Relaxed crystal structures

BaGeO3 (Cmc21), relaxed in HSE06:
{"group": "Cmc2_1", "cell": {"a": 5.869, "b": 13.144, "c": 4.57}, "sites": [["Ba", "4a", 0, 0.3336, 0.335], ["Ge", "4a", 0, 0.08, 0.2787], ["O", "4a", 0, 0.0495, 0.8943], ["O", "8b", 0.2422, 0.1511, 0.3386]]}

SrGeO3 (Cmcm), relaxed in HSE06:
{"group": "Cmcm", "cell": {"a": 5.886, "b": 13.745, "c": 3.892}, "sites": [["Sr", "4c", 0, 0.1821, 0.25], ["Ge", "4c", 0, 0.4181, 0.25], ["O", "4c", 0, 0.5504, 0.25], ["O", "8g", 0.24, 0.3449, 0.25]]}

BaGeO3 (Cmcm), relaxed in HSE06:
{"group": "Cmcm", "cell": {"a": 6.156, "b": 13.807, "c": 4.076}, "sites": [["Ba", "4c", 0, 0.1739, 0.25], ["Ge", "4c", 0, 0.4207, 0.25], ["O", "4c", 0, 0.5505, 0.25], ["O", "8g", 0.232, 0.3501, 0.25]]}

CaGeO3 (Cmcm), relaxed in HSE06:
{"group": "Cmcm", "cell": {"a": 5.64, "b": 13.738, "c": 3.729}, "sites": [["Ca", "4c", 0, 0.1901, 0.25], ["Ge", "4c", 0, 0.4154, 0.25], ["O", "4c", 0, 0.5502, 0.25], ["O", "8g", 0.2473, 0.3397, 0.25]]}
